Relaxed structures from a DFT study of the Al adatom on fcc Al(210)

They can include metastable forms and reference structures, such as a clean host or a free molecule. Learned potentials proposed many of the starting structures, and made any amorphous part.

A slab (Al181), relaxed in r2SCAN with the first 96 atoms held:
181
Lattice="11.9846 8.9328 0 -11.9846 8.9328 0 0 0 28" pbc="T T F"
Al -1.997 2.68 6.5
Al 1.997 2.68 6.5
Al -7.99 7.146 6.5
Al -3.995 7.146 6.5
Al 0 7.146 6.5
Al 3.995 7.146 6.5
Al 7.99 7.146 6.5
Al -5.992 11.613 6.5
Al -1.997 11.613 6.5
Al 1.997 11.613 6.5
Al 5.992 11.613 6.5
Al 0 16.079 6.5
Al 0 0.893 7.393
Al -5.992 5.36 7.393
Al -1.997 5.36 7.393
Al 1.997 5.36 7.393
Al 5.992 5.36 7.393
Al -7.99 9.826 7.393
Al -3.995 9.826 7.393
Al 0 9.826 7.393
Al 3.995 9.826 7.393
Al 7.99 9.826 7.393
Al -1.997 14.293 7.393
Al 1.997 14.293 7.393
Al -3.995 3.573 8.287
Al 0 3.573 8.287
Al 3.995 3.573 8.287
Al -9.987 8.04 8.287
Al -5.992 8.04 8.287
Al -1.997 8.04 8.287
Al 1.997 8.04 8.287
Al 5.992 8.04 8.287
Al 9.987 8.04 8.287
Al -3.995 12.506 8.287
Al 0 12.506 8.287
Al 3.995 12.506 8.287
Al -1.997 1.787 9.18
Al 1.997 1.787 9.18
Al -7.99 6.253 9.18
Al -3.995 6.253 9.18
Al 0 6.253 9.18
Al 3.995 6.253 9.18
Al 7.99 6.253 9.18
Al -5.992 10.719 9.18
Al -1.997 10.719 9.18
Al 1.997 10.719 9.18
Al 5.992 10.719 9.18
Al 0 15.186 9.18
Al 0 0 10.073
Al -5.992 4.466 10.073
Al -1.997 4.466 10.073
Al 1.997 4.466 10.073
Al 5.992 4.466 10.073
Al -7.99 8.933 10.073
Al -3.995 8.933 10.073
Al 0 8.933 10.073
Al 3.995 8.933 10.073
Al 7.99 8.933 10.073
Al -1.997 13.399 10.073
Al 1.997 13.399 10.073
Al 0 2.68 10.966
Al -5.992 7.146 10.966
Al -1.997 7.146 10.966
Al 1.997 7.146 10.966
Al 5.992 7.146 10.966
Al -7.99 11.613 10.966
Al -3.995 11.613 10.966
Al 0 11.613 10.966
Al 3.995 11.613 10.966
Al 7.99 11.613 10.966
Al -1.997 16.079 10.966
Al 1.997 16.079 10.966
Al -3.995 5.36 11.86
Al 0 5.36 11.86
Al 3.995 5.36 11.86
Al -9.987 9.826 11.86
Al -5.992 9.826 11.86
Al -1.997 9.826 11.86
Al 1.997 9.826 11.86
Al 5.992 9.826 11.86
Al 9.987 9.826 11.86
Al -3.995 14.293 11.86
Al 0 14.293 11.86
Al 3.995 14.293 11.86
Al -1.997 3.573 12.753
Al 1.997 3.573 12.753
Al -7.99 8.04 12.753
Al -3.995 8.04 12.753
Al 0 8.04 12.753
Al 3.995 8.04 12.753
Al 7.99 8.04 12.753
Al -5.992 12.506 12.753
Al -1.997 12.506 12.753
Al 1.997 12.506 12.753
Al 5.992 12.506 12.753
Al 0 16.972 12.753
Al -0.008 1.767 13.647
Al -5.987 6.23 13.642
Al -1.993 6.227 13.637
Al 1.996 6.234 13.641
Al 5.994 6.234 13.641
Al -3.987 10.7 13.647
Al 0.003 10.698 13.637
Al 3.995 10.698 13.646
Al 7.987 10.698 13.637
Al -2.002 15.16 13.637
Al 1.992 15.163 13.642
Al -7.99 10.692 13.675
Al -3.99 4.436 14.545
Al 0.003 4.44 14.542
Al 3.995 4.442 14.546
Al -9.981 8.926 14.534
Al -5.999 8.926 14.534
Al -1.994 8.91 14.549
Al 9.984 8.91 14.549
Al -3.999 13.372 14.542
Al -0.005 13.368 14.545
Al 3.995 13.372 14.547
Al 1.998 8.912 14.55
Al 5.992 8.912 14.55
Al 2.01 2.645 15.442
Al -7.99 7.111 15.448
Al -3.97 7.108 15.435
Al -6.005 11.578 15.442
Al -0.025 16.041 15.435
Al -1.993 2.652 15.464
Al -0.005 7.124 15.458
Al 3.995 7.132 15.454
Al 7.995 7.124 15.457
Al -2.002 11.585 15.464
Al 1.995 11.58 15.457
Al 5.995 11.58 15.457
Al -5.983 5.348 16.327
Al -1.994 5.366 16.337
Al 1.997 5.388 16.333
Al 5.993 5.388 16.333
Al -0.008 9.835 16.345
Al 7.997 9.834 16.345
Al -2.001 14.299 16.337
Al 1.988 14.281 16.327
Al -0.013 0.908 16.364
Al -3.982 9.841 16.364
Al 3.995 9.855 16.35
Al -7.99 9.806 16.503
Al -10.024 7.99 17.114
Al -5.956 7.99 17.113
Al -3.985 3.549 17.237
Al 0.009 3.588 17.217
Al 3.995 3.597 17.222
Al 1.996 8.059 17.234
Al 5.994 8.059 17.234
Al -4.004 12.521 17.217
Al -0.01 12.482 17.237
Al 3.995 12.534 17.235
Al -2.016 8.03 17.26
Al 10.005 8.03 17.259
Al 1.984 1.897 18.172
Al -3.966 6.229 18.221
Al 0.003 6.29 18.233
Al 3.995 6.306 18.228
Al 7.987 6.289 18.233
Al -5.979 10.83 18.171
Al 1.998 10.761 18.241
Al 5.992 10.761 18.242
Al -0.029 15.162 18.222
Al -1.951 1.782 18.263
Al -7.99 6.375 18.251
Al -2.045 10.715 18.264
Al -6.005 4.518 18.919
Al -1.975 4.463 18.915
Al 1.999 4.529 18.912
Al 5.99 4.529 18.912
Al -0.009 8.966 18.92
Al 3.995 8.972 18.926
Al 7.999 8.965 18.92
Al -2.02 13.396 18.915
Al 2.01 13.451 18.919
Al -11.904 8.901 18.97
Al -4.076 8.902 18.971
Al -9.303 8.594 19.574
Al -6.677 8.594 19.574

A slab (Al181), relaxed in r2SCAN with the first 96 atoms held:
181
Lattice="11.9846 8.9328 0 -11.9846 8.9328 0 0 0 28" pbc="T T F"
Al -1.997 2.68 6.5
Al 1.997 2.68 6.5
Al -7.99 7.146 6.5
Al -3.995 7.146 6.5
Al 0 7.146 6.5
Al 3.995 7.146 6.5
Al 7.99 7.146 6.5
Al -5.992 11.613 6.5
Al -1.997 11.613 6.5
Al 1.997 11.613 6.5
Al 5.992 11.613 6.5
Al 0 16.079 6.5
Al 0 0.893 7.393
Al -5.992 5.36 7.393
Al -1.997 5.36 7.393
Al 1.997 5.36 7.393
Al 5.992 5.36 7.393
Al -7.99 9.826 7.393
Al -3.995 9.826 7.393
Al 0 9.826 7.393
Al 3.995 9.826 7.393
Al 7.99 9.826 7.393
Al -1.997 14.293 7.393
Al 1.997 14.293 7.393
Al -3.995 3.573 8.287
Al 0 3.573 8.287
Al 3.995 3.573 8.287
Al -9.987 8.04 8.287
Al -5.992 8.04 8.287
Al -1.997 8.04 8.287
Al 1.997 8.04 8.287
Al 5.992 8.04 8.287
Al 9.987 8.04 8.287
Al -3.995 12.506 8.287
Al 0 12.506 8.287
Al 3.995 12.506 8.287
Al -1.997 1.787 9.18
Al 1.997 1.787 9.18
Al -7.99 6.253 9.18
Al -3.995 6.253 9.18
Al 0 6.253 9.18
Al 3.995 6.253 9.18
Al 7.99 6.253 9.18
Al -5.992 10.719 9.18
Al -1.997 10.719 9.18
Al 1.997 10.719 9.18
Al 5.992 10.719 9.18
Al 0 15.186 9.18
Al 0 0 10.073
Al -5.992 4.466 10.073
Al -1.997 4.466 10.073
Al 1.997 4.466 10.073
Al 5.992 4.466 10.073
Al -7.99 8.933 10.073
Al -3.995 8.933 10.073
Al 0 8.933 10.073
Al 3.995 8.933 10.073
Al 7.99 8.933 10.073
Al -1.997 13.399 10.073
Al 1.997 13.399 10.073
Al 0 2.68 10.966
Al -5.992 7.146 10.966
Al -1.997 7.146 10.966
Al 1.997 7.146 10.966
Al 5.992 7.146 10.966
Al -7.99 11.613 10.966
Al -3.995 11.613 10.966
Al 0 11.613 10.966
Al 3.995 11.613 10.966
Al 7.99 11.613 10.966
Al -1.997 16.079 10.966
Al 1.997 16.079 10.966
Al -3.995 5.36 11.86
Al 0 5.36 11.86
Al 3.995 5.36 11.86
Al -9.987 9.826 11.86
Al -5.992 9.826 11.86
Al -1.997 9.826 11.86
Al 1.997 9.826 11.86
Al 5.992 9.826 11.86
Al 9.987 9.826 11.86
Al -3.995 14.293 11.86
Al 0 14.293 11.86
Al 3.995 14.293 11.86
Al -1.997 3.573 12.753
Al 1.997 3.573 12.753
Al -7.99 8.04 12.753
Al -3.995 8.04 12.753
Al 0 8.04 12.753
Al 3.995 8.04 12.753
Al 7.99 8.04 12.753
Al -5.992 12.506 12.753
Al -1.997 12.506 12.753
Al 1.997 12.506 12.753
Al 5.992 12.506 12.753
Al 0 16.972 12.753
Al -0.016 1.763 13.636
Al -5.992 6.234 13.645
Al -2.005 6.236 13.643
Al 6 6.236 13.643
Al -7.974 10.696 13.636
Al -3.987 10.7 13.643
Al 0.001 10.697 13.646
Al 3.994 10.697 13.646
Al 7.982 10.7 13.643
Al -1.998 15.166 13.646
Al 1.997 15.166 13.643
Al 1.997 6.232 13.657
Al -4.003 4.451 14.55
Al -0.01 4.456 14.543
Al 4.005 4.456 14.543
Al -9.987 8.911 14.531
Al -5.974 8.906 14.549
Al 1.997 8.904 14.547
Al 9.969 8.906 14.549
Al -3.987 13.384 14.55
Al -1.992 8.907 14.553
Al 5.987 8.907 14.553
Al 0 13.378 14.552
Al 3.995 13.378 14.552
Al 1.997 2.675 15.348
Al -2.011 2.662 15.446
Al -5.979 11.595 15.446
Al -7.981 7.125 15.456
Al -4.004 7.131 15.472
Al 0.005 7.117 15.462
Al 3.99 7.117 15.462
Al 7.999 7.131 15.472
Al -1.996 11.591 15.461
Al 1.997 11.584 15.457
Al 5.991 11.591 15.461
Al -0.009 16.058 15.456
Al -0.043 0.892 16.31
Al -1.999 5.385 16.348
Al 5.994 5.385 16.349
Al -7.947 9.824 16.31
Al -3.992 9.84 16.349
Al 0.002 9.842 16.349
Al 3.992 9.842 16.349
Al 7.987 9.84 16.349
Al 1.998 14.308 16.342
Al -5.994 5.389 16.351
Al 1.997 5.353 16.392
Al -1.995 14.322 16.352
Al -4 3.585 17.24
Al -0.021 3.59 17.205
Al 4.016 3.59 17.205
Al -9.987 8.029 17.2
Al -1.987 8.036 17.245
Al 1.997 8.033 17.233
Al 5.982 8.036 17.245
Al -3.99 12.518 17.24
Al 0.003 12.524 17.237
Al 3.992 12.524 17.237
Al -6.019 8.062 17.301
Al 10.015 8.063 17.302
Al 1.997 1.816 17.829
Al -2.003 1.827 18.223
Al -3.999 6.291 18.245
Al 7.993 6.291 18.246
Al -5.986 10.76 18.223
Al -1.988 10.756 18.238
Al 1.998 10.755 18.235
Al 5.983 10.756 18.238
Al 0.055 6.236 18.269
Al 3.939 6.236 18.269
Al -8.004 6.332 18.254
Al 0.014 15.265 18.254
Al -6.004 4.514 18.921
Al -1.988 4.503 18.921
Al 5.983 4.503 18.922
Al 0.011 8.945 18.919
Al 3.983 8.944 18.919
Al -3.985 8.972 18.924
Al 7.98 8.973 18.924
Al -1.985 13.446 18.921
Al 1.997 13.448 18.918
Al 0.136 0.149 19.002
Al -8.124 9.082 19.002
Al 1.997 4.253 19.069
Al 1.999 1.724 20.405

A slab (Al181), relaxed in r2SCAN with the first 96 atoms held:
181
Lattice="11.9846 8.9328 0 -11.9846 8.9328 0 0 0 28" pbc="T T F"
Al -1.997 2.68 6.5
Al 1.997 2.68 6.5
Al -7.99 7.146 6.5
Al -3.995 7.146 6.5
Al 0 7.146 6.5
Al 3.995 7.146 6.5
Al 7.99 7.146 6.5
Al -5.992 11.613 6.5
Al -1.997 11.613 6.5
Al 1.997 11.613 6.5
Al 5.992 11.613 6.5
Al 0 16.079 6.5
Al 0 0.893 7.393
Al -5.992 5.36 7.393
Al -1.997 5.36 7.393
Al 1.997 5.36 7.393
Al 5.992 5.36 7.393
Al -7.99 9.826 7.393
Al -3.995 9.826 7.393
Al 0 9.826 7.393
Al 3.995 9.826 7.393
Al 7.99 9.826 7.393
Al -1.997 14.293 7.393
Al 1.997 14.293 7.393
Al -3.995 3.573 8.287
Al 0 3.573 8.287
Al 3.995 3.573 8.287
Al -9.987 8.04 8.287
Al -5.992 8.04 8.287
Al -1.997 8.04 8.287
Al 1.997 8.04 8.287
Al 5.992 8.04 8.287
Al 9.987 8.04 8.287
Al -3.995 12.506 8.287
Al 0 12.506 8.287
Al 3.995 12.506 8.287
Al -1.997 1.787 9.18
Al 1.997 1.787 9.18
Al -7.99 6.253 9.18
Al -3.995 6.253 9.18
Al 0 6.253 9.18
Al 3.995 6.253 9.18
Al 7.99 6.253 9.18
Al -5.992 10.719 9.18
Al -1.997 10.719 9.18
Al 1.997 10.719 9.18
Al 5.992 10.719 9.18
Al 0 15.186 9.18
Al 0 0 10.073
Al -5.992 4.466 10.073
Al -1.997 4.466 10.073
Al 1.997 4.466 10.073
Al 5.992 4.466 10.073
Al -7.99 8.933 10.073
Al -3.995 8.933 10.073
Al 0 8.933 10.073
Al 3.995 8.933 10.073
Al 7.99 8.933 10.073
Al -1.997 13.399 10.073
Al 1.997 13.399 10.073
Al 0 2.68 10.966
Al -5.992 7.146 10.966
Al -1.997 7.146 10.966
Al 1.997 7.146 10.966
Al 5.992 7.146 10.966
Al -7.99 11.613 10.966
Al -3.995 11.613 10.966
Al 0 11.613 10.966
Al 3.995 11.613 10.966
Al 7.99 11.613 10.966
Al -1.997 16.079 10.966
Al 1.997 16.079 10.966
Al -3.995 5.36 11.86
Al 0 5.36 11.86
Al 3.995 5.36 11.86
Al -9.987 9.826 11.86
Al -5.992 9.826 11.86
Al -1.997 9.826 11.86
Al 1.997 9.826 11.86
Al 5.992 9.826 11.86
Al 9.987 9.826 11.86
Al -3.995 14.293 11.86
Al 0 14.293 11.86
Al 3.995 14.293 11.86
Al -1.997 3.573 12.753
Al 1.997 3.573 12.753
Al -7.99 8.04 12.753
Al -3.995 8.04 12.753
Al 0 8.04 12.753
Al 3.995 8.04 12.753
Al 7.99 8.04 12.753
Al -5.992 12.506 12.753
Al -1.997 12.506 12.753
Al 1.997 12.506 12.753
Al 5.992 12.506 12.753
Al 0 16.972 12.753
Al 0.001 1.762 13.638
Al -1.994 6.234 13.647
Al 1.989 6.231 13.649
Al 5.992 6.235 13.644
Al -7.996 10.692 13.623
Al -3.988 10.692 13.623
Al -0.001 10.695 13.638
Al 3.992 10.704 13.646
Al 7.992 10.703 13.646
Al -1.989 15.164 13.649
Al 1.994 15.166 13.647
Al -5.992 6.239 13.652
Al 3.996 4.461 14.521
Al -5.992 8.904 14.544
Al 2.004 8.904 14.541
Al 5.992 8.915 14.543
Al 9.98 8.903 14.541
Al -3.997 13.394 14.52
Al 0.006 4.444 14.56
Al -3.999 4.458 14.558
Al -9.986 8.905 14.554
Al -1.999 8.905 14.554
Al -0.006 13.377 14.56
Al 3.999 13.392 14.558
Al 1.983 2.645 15.435
Al 3.998 7.119 15.448
Al 7.986 7.119 15.449
Al -5.992 11.574 15.425
Al -1.983 11.579 15.435
Al -1.998 2.668 15.46
Al -7.992 7.134 15.473
Al -3.992 7.133 15.473
Al 0.006 7.118 15.459
Al 1.997 11.601 15.46
Al 5.992 11.608 15.456
Al -0.006 16.051 15.459
Al -0.034 0.889 16.321
Al 0.033 9.822 16.321
Al -7.987 9.852 16.334
Al -3.997 9.853 16.335
Al 3.995 9.859 16.337
Al 7.989 9.859 16.337
Al -5.992 5.415 16.366
Al -1.981 5.375 16.351
Al 2.014 5.367 16.367
Al 5.992 5.38 16.361
Al -2.014 14.3 16.367
Al 1.981 14.308 16.351
Al 4.03 3.566 17.132
Al -4.03 12.5 17.131
Al -3.998 3.598 17.235
Al 2.023 8.032 17.219
Al 9.961 8.032 17.22
Al -5.991 8.112 17.248
Al 5.992 8.069 17.21
Al 3.998 12.531 17.234
Al 0.022 3.579 17.268
Al -10.003 8.031 17.256
Al -1.981 8.03 17.256
Al -0.022 12.513 17.268
Al 1.919 1.771 18.133
Al -1.917 10.705 18.135
Al -2.011 1.823 18.229
Al 4.041 6.302 18.217
Al 7.942 6.302 18.218
Al 2.01 10.756 18.229
Al 5.992 10.771 18.23
Al -8 6.289 18.253
Al -3.985 6.289 18.255
Al 0.054 6.252 18.254
Al -0.054 15.185 18.253
Al -5.993 4.506 18.928
Al -1.99 4.496 18.92
Al 0.045 8.938 18.909
Al 11.939 8.938 18.909
Al -7.978 8.972 18.886
Al -4.004 8.971 18.888
Al 4.003 8.972 18.91
Al 7.98 8.972 18.91
Al 1.99 13.43 18.92
Al 2.105 4.427 18.98
Al -5.992 13.311 18.961
Al -2.106 13.361 18.98
Al -4.052 11.55 19.648
Al -7.935 11.551 19.651
